Relaxed structures: I4/mmm Ba2HfS4(001) on Fm-3m SrSe(100)

4 cells of Ba2HfS4(001) on 5 of SrSe(100), with [100] along [01-3]; the film is strained by +0.4% and +0.4% in the plane and +0.0% along its normal. The learned potential PET-MAD placed the film on the substrate, for up to three pairs of terminations. DFT then relaxed up to 6 Å on each side of the interface, with the rest of the substrate held and the rest of the film rigid, and the same atoms of each slab alone.

The interface (24 Ba, 12 Hf, 48 S, 30 Se and 30 Sr atoms), relaxed in r2SCAN+rVV10:
144
Lattice="4.4203 8.8405 0 -8.8405 4.4203 0 0 0 53.76" pbc="T T F"
Se 0.001 0.004 7.165
Sr -2.209 2.214 7.246
Se -4.42 4.425 7.165
Se 0.001 4.425 7.165
Sr -6.629 6.634 7.246
Sr -2.209 6.634 7.246
Sr 2.212 6.634 7.246
Se -4.42 8.845 7.165
Se 0.001 8.845 7.165
Sr -2.209 11.054 7.246
Se -2.21 2.214 10.309
Sr -8.835 4.425 10.284
Sr -4.415 4.425 10.284
Sr 0.005 4.425 10.284
Se -6.63 6.634 10.309
Se -2.21 6.634 10.309
Se 2.211 6.634 10.309
Sr -4.415 8.845 10.284
Sr 0.005 8.845 10.284
Se -2.21 11.054 10.309
Se 0 0 13.42
Sr -2.21 2.21 13.42
Se -4.42 4.42 13.42
Se 0 4.42 13.42
Sr -6.63 6.63 13.42
Sr -2.21 6.63 13.42
Sr 2.21 6.63 13.42
Se -4.42 8.841 13.42
Se 0 8.841 13.42
Sr -2.21 11.051 13.42
Sr 0 0 16.546
Se -2.21 2.21 16.546
Sr -4.42 4.42 16.546
Sr 0 4.42 16.546
Se -6.63 6.63 16.546
Se -2.21 6.63 16.546
Se 2.21 6.63 16.546
Sr -4.42 8.841 16.546
Sr 0 8.841 16.546
Se -2.21 11.051 16.546
Se -4.433 8.827 19.566
Sr -2.206 2.214 19.679
Se -4.381 4.427 19.688
Se 0.019 4.376 19.683
Sr -6.647 6.562 19.675
Sr -2.15 6.621 19.666
Sr 2.155 6.637 19.686
Se 4.372 8.826 19.677
Se -0.006 8.887 19.677
Sr -2.214 11.097 19.677
Sr -4.438 8.787 22.464
Se -2.079 6.729 22.747
Sr 0.108 4.287 22.846
Sr -4.256 4.52 22.834
Se -6.562 6.474 22.798
Se 2.108 6.538 22.817
Sr 4.263 8.73 22.84
Sr -0.107 9.022 22.819
Se -2.354 11.112 22.774
Se -2.201 2.229 22.862
S 0.937 3.646 25.811
S -3.431 5.459 25.806
S 3.568 8.128 25.816
S -0.807 9.924 25.81
Ba -6.602 4.799 26.144
Ba -2.164 2.384 26.193
Ba 0.092 6.795 26.159
Ba -4.263 9.213 26.219
Hf 1.151 3.57 28.343
Hf -3.282 5.708 28.315
S 2.328 5.759 28.284
S -5.462 6.904 28.275
S -2.175 7.928 28.286
Hf -0.992 10.121 28.332
S -3.195 11.267 28.306
S 0.1 1.35 28.425
S -4.377 3.496 28.416
S -1.049 4.682 28.411
Hf 3.43 7.982 28.355
S 1.21 9.01 28.42
Ba -2.134 2.416 30.587
Ba -6.554 4.626 30.587
Ba 0.076 6.836 30.587
Ba -4.344 9.046 30.587
S 1.181 3.519 30.908
S -3.239 5.729 30.908
S 3.392 7.94 30.908
S -1.029 10.15 30.908
S -2.135 2.412 33.663
S -6.555 4.622 33.663
S 0.076 6.833 33.663
S -4.345 9.043 33.663
Ba 1.181 3.519 33.983
Ba -3.24 5.729 33.983
Ba 3.391 7.94 33.983
Ba -1.03 10.15 33.983
S 0.076 1.309 36.217
Hf -2.134 2.415 36.218
S -4.344 3.519 36.217
Hf -6.554 4.625 36.218
S -1.03 4.626 36.216
S 2.287 5.73 36.217
S -5.45 6.836 36.216
Hf 0.076 6.835 36.218
S -2.134 7.94 36.217
Hf -4.344 9.045 36.218
S 1.18 9.046 36.216
S -3.24 11.256 36.216
Ba 1.181 3.521 38.452
Ba -3.239 5.731 38.452
Ba 3.392 7.941 38.452
Ba -1.029 10.151 38.452
S -2.134 2.414 38.773
S -6.554 4.624 38.773
S 0.076 6.835 38.773
S -4.344 9.045 38.773
S 1.181 3.518 41.529
S -3.24 5.728 41.529
S 3.391 7.938 41.529
S -1.03 10.148 41.529
Ba -2.135 2.414 41.848
Ba -6.555 4.624 41.848
Ba 0.076 6.835 41.848
Ba -4.345 9.045 41.848
S 0.077 1.308 44.074
S -4.343 3.518 44.074
Hf 1.18 3.519 44.119
S -1.029 4.623 44.076
Hf -3.24 5.729 44.119
S 2.287 5.728 44.074
S -5.449 6.833 44.076
S -2.133 7.938 44.074
Hf 3.39 7.939 44.119
S 1.181 9.043 44.076
Hf -1.03 10.15 44.119
S -3.239 11.253 44.076
Ba -2.131 2.416 46.206
Ba -6.551 4.626 46.206
Ba 0.079 6.836 46.206
Ba -4.341 9.046 46.206
S 1.18 3.512 46.632
S -3.24 5.722 46.632
S 3.391 7.933 46.632
S -1.03 10.143 46.632

The strained slab of I4/mmm Ba2HfS4(001) alone (24 Ba, 12 Hf and 48 S atoms), relaxed in r2SCAN+rVV10:
84
Lattice="4.4203 8.8405 0 -8.8405 4.4203 0 0 0 34.56" pbc="T T F"
S 1.18 3.515 6.856
S -3.241 5.725 6.856
S 3.39 7.935 6.856
S -1.031 10.145 6.856
Ba -2.136 2.414 7.259
Ba -6.556 4.624 7.259
Ba 0.074 6.835 7.259
Ba -4.346 9.045 7.259
S 0.074 1.307 9.414
S -4.346 3.517 9.414
Hf 1.179 3.517 9.376
S -1.03 4.623 9.414
Hf -3.242 5.727 9.376
S 2.284 5.727 9.414
S -5.451 6.833 9.414
S -2.136 7.937 9.414
Hf 3.389 7.937 9.376
S 1.18 9.043 9.414
Hf -1.032 10.148 9.376
S -3.241 11.253 9.414
Ba -2.136 2.413 11.648
Ba -6.556 4.623 11.648
Ba 0.074 6.833 11.648
Ba -4.346 9.043 11.648
S 1.179 3.517 11.969
S -3.241 5.727 11.969
S 3.389 7.937 11.969
S -1.031 10.147 11.969
S -2.137 2.41 14.725
S -6.557 4.62 14.725
S 0.074 6.83 14.725
S -4.347 9.04 14.725
Ba 1.179 3.517 15.044
Ba -3.242 5.727 15.044
Ba 3.389 7.937 15.044
Ba -1.032 10.147 15.044
S 0.074 1.307 17.279
Hf -2.136 2.412 17.28
S -4.346 3.517 17.279
Hf -6.556 4.622 17.28
S -1.032 4.623 17.278
S 2.284 5.727 17.279
S -5.452 6.833 17.278
Hf 0.074 6.833 17.28
S -2.136 7.937 17.279
Hf -4.346 9.043 17.28
S 1.178 9.043 17.278
S -3.242 11.254 17.278
Ba 1.179 3.518 19.514
Ba -3.241 5.728 19.514
Ba 3.389 7.938 19.514
Ba -1.031 10.148 19.514
S -2.136 2.412 19.835
S -6.556 4.622 19.835
S 0.074 6.832 19.835
S -4.346 9.042 19.835
S 1.179 3.515 22.59
S -3.242 5.725 22.59
S 3.389 7.935 22.59
S -1.032 10.145 22.59
Ba -2.137 2.412 22.91
Ba -6.557 4.622 22.91
Ba 0.073 6.832 22.91
Ba -4.347 9.042 22.91
S 0.075 1.305 25.136
S -4.346 3.515 25.136
S -1.031 4.62 25.138
S 2.285 5.725 25.136
S -5.452 6.83 25.138
S -2.135 7.936 25.136
S 1.179 9.04 25.138
S -3.241 11.25 25.138
Hf 1.178 3.517 25.181
Hf -3.242 5.727 25.181
Hf 3.388 7.937 25.181
Hf -1.032 10.147 25.181
Ba -2.133 2.413 27.267
Ba -6.553 4.623 27.267
Ba 0.077 6.833 27.267
Ba -4.343 9.043 27.267
S 1.178 3.509 27.694
S -3.242 5.72 27.694
S 3.388 7.93 27.694
S -1.032 10.14 27.694
